Relaxed structures: Pm-3m TiRu(110) on Pm-3m VIr3(110)

3 cells of TiRu(110) on 2 of VIr3(110), with [1-11] along [1-10]; the film is strained by +1.3% and +1.3% in the plane and −0.7% along its normal. The learned potential PET-MAD placed the film on the substrate, for up to three pairs of terminations. DFT then relaxed up to 6 Å on each side of the interface, with the rest of the substrate held and the rest of the film rigid, and the same atoms of each slab alone.

The interface (30 Ir, 18 Ru, 18 Ti and 10 V atoms), relaxed in r2SCAN+rVV10:
76
Lattice="0 5.3735 0 -7.5993 0 0 0 0 38.4" pbc="T T F"
V -7.598 2.692 6.942
V -3.798 2.692 6.942
Ir -3.801 5.37 6.852
Ir -0.002 5.37 6.852
Ir -5.7 1.35 7.986
Ir -1.9 1.35 7.986
Ir -5.7 4.021 7.986
Ir -1.9 4.021 7.986
V -7.597 0.001 9.411
V -3.798 0.001 9.411
Ir -3.8 2.687 9.406
Ir -0.001 2.687 9.406
Ir -5.7 1.342 10.742
Ir -1.9 1.342 10.742
Ir -5.7 4.031 10.744
Ir -1.9 4.031 10.744
Ir -3.8 0 12.092
Ir 0 0 12.092
V -3.8 2.687 12.092
V 0 2.687 12.092
Ir -5.699 1.343 13.436
Ir -1.9 1.343 13.436
Ir -5.699 4.03 13.436
Ir -1.9 4.03 13.436
Ir -0.004 2.693 14.749
Ir -3.801 2.693 14.756
V -3.794 0.014 14.853
V -0.001 5.37 14.86
Ir -5.705 1.335 16.092
Ir -1.905 1.347 16.091
Ir -5.703 4.021 16.119
Ir -1.887 4.051 16.098
Ir -3.776 0.003 17.433
Ir -0.013 5.371 17.434
V -3.837 2.672 17.598
V -7.563 2.753 17.583
Ir -1.896 1.272 18.77
Ir -5.711 1.471 18.77
Ir -1.942 3.908 18.77
Ir -5.704 4.175 18.795
Ti -3.791 1.121 20.584
Ti -6.384 2.945 20.83
Ru -3.792 3.937 20.835
Ti -1.17 4.99 20.861
Ru -6.318 0.245 20.991
Ru -1.307 2.33 20.982
Ti -2.56 3.069 22.949
Ru -2.53 0.386 22.978
Ti -0.002 1.289 23.019
Ru -5.073 2.146 22.985
Ti -5.061 4.836 22.954
Ru -7.597 3.961 23.07
Ti -3.806 1.27 25.109
Ti -6.332 3.069 25.124
Ru -3.804 3.958 25.141
Ti -1.273 4.847 25.12
Ru -6.326 0.381 25.154
Ru -1.283 2.162 25.15
Ru -2.537 0.375 27.248
Ru -5.07 2.167 27.248
Ru -0.004 3.958 27.248
Ti -0.006 1.272 27.272
Ti -2.539 3.063 27.272
Ti -5.072 4.854 27.272
Ru -6.336 0.376 29.402
Ru -1.27 2.167 29.402
Ru -3.803 3.958 29.402
Ti -3.802 1.27 29.47
Ti -6.335 3.062 29.47
Ti -1.269 4.853 29.47
Ru -2.533 0.373 31.406
Ru -5.066 2.164 31.406
Ru 0.001 3.955 31.406
Ti -7.597 1.274 31.565
Ti -2.53 3.065 31.565
Ti -5.064 4.856 31.565

The strained slab of Pm-3m TiRu(110) alone (18 Ru and 18 Ti atoms), relaxed in r2SCAN+rVV10:
36
Lattice="0 5.3735 0 -7.5993 0 0 0 0 24" pbc="T T F"
Ti -3.811 1.309 6.651
Ti -6.344 3.1 6.651
Ti -1.278 4.891 6.651
Ru -6.344 0.413 6.803
Ru -1.278 2.204 6.803
Ru -3.811 3.995 6.803
Ru -2.545 0.413 8.807
Ti -0.013 1.309 8.759
Ru -5.078 2.205 8.807
Ti -2.546 3.1 8.759
Ru -0.012 3.996 8.807
Ti -5.079 4.891 8.759
Ru -6.345 0.413 10.94
Ti -3.812 1.309 10.926
Ru -1.279 2.204 10.94
Ti -6.345 3.1 10.926
Ru -3.812 3.996 10.94
Ti -1.279 4.891 10.926
Ru -2.545 0.413 13.045
Ru -5.078 2.204 13.045
Ru -0.012 3.995 13.045
Ti -0.014 1.309 13.069
Ti -2.547 3.101 13.069
Ti -5.081 4.892 13.069
Ru -6.344 0.413 15.199
Ru -1.278 2.204 15.199
Ru -3.811 3.996 15.199
Ti -3.81 1.308 15.266
Ti -6.343 3.099 15.266
Ti -1.277 4.89 15.266
Ru -2.541 0.41 17.203
Ru -5.074 2.201 17.203
Ru -0.008 3.992 17.203
Ti -0.005 1.311 17.362
Ti -2.539 3.102 17.362
Ti -5.072 4.893 17.362

The interface (30 Ir, 18 Ru, 18 Ti and 10 V atoms), relaxed in r2SCAN+rVV10:
76
Lattice="0 5.3735 0 -7.5993 0 0 0 0 38.4" pbc="T T F"
Ir -5.698 1.296 6.865
Ir -1.898 1.296 6.865
Ir -5.695 4.08 6.867
Ir -1.896 4.08 6.867
V -7.596 0 7.99
V -3.797 0 7.99
Ir -7.597 2.688 8.135
Ir -3.798 2.688 8.135
Ir -5.698 1.347 9.465
Ir -1.899 1.347 9.465
Ir -5.701 4.025 9.468
Ir -1.901 4.025 9.468
Ir -7.598 0.001 10.809
Ir -3.799 0.001 10.809
V -7.597 2.685 10.754
V -3.797 2.685 10.754
Ir -5.699 1.343 12.132
Ir -1.9 1.343 12.132
Ir -5.699 4.03 12.132
Ir -1.9 4.03 12.132
V -3.8 0 13.476
V 0 0 13.476
Ir -3.8 2.687 13.476
Ir 0 2.687 13.476
Ir -1.901 1.347 14.822
Ir -5.704 1.351 14.841
Ir -5.695 4.022 14.841
Ir -1.899 4.027 14.823
Ir -3.809 0.008 16.116
V -7.572 2.675 16.113
V -3.826 2.699 16.116
Ir -7.59 5.365 16.117
Ir -1.895 1.358 17.517
Ir -1.904 4.016 17.519
Ir -5.734 1.322 17.622
Ir -5.665 4.051 17.623
V -3.696 0.003 18.648
V -0.103 5.371 18.652
Ir -3.788 2.673 18.809
Ir -0.012 2.699 18.81
Ti -5.686 0.003 20.688
Ru -3.261 0.899 20.921
Ti -0.7 1.731 20.902
Ru -5.688 2.692 20.886
Ti -3.061 3.647 20.89
Ru -0.507 4.48 20.927
Ti -1.885 0.001 23.027
Ru -6.957 0.894 23.007
Ti -4.438 1.798 22.972
Ru -1.884 2.689 23.047
Ti -6.927 3.581 22.976
Ru -4.408 4.484 23.005
Ti -5.682 0.002 25.132
Ti -0.613 1.796 25.149
Ru -5.683 2.689 25.144
Ti -3.155 3.581 25.149
Ru -3.158 0.896 25.156
Ru -0.609 4.481 25.156
Ti -1.885 0.003 27.288
Ru -6.949 0.897 27.264
Ti -4.418 1.794 27.288
Ru -1.882 2.688 27.264
Ti -6.951 3.585 27.288
Ru -4.415 4.479 27.264
Ru -3.148 0.898 29.419
Ru -5.681 2.689 29.419
Ru -0.615 4.48 29.419
Ti -5.68 0.001 29.486
Ti -0.614 1.792 29.486
Ti -3.147 3.583 29.486
Ru -6.944 0.894 31.422
Ru -1.878 2.685 31.422
Ru -4.411 4.477 31.422
Ti -1.876 0.004 31.581
Ti -4.409 1.795 31.581
Ti -6.942 3.587 31.581
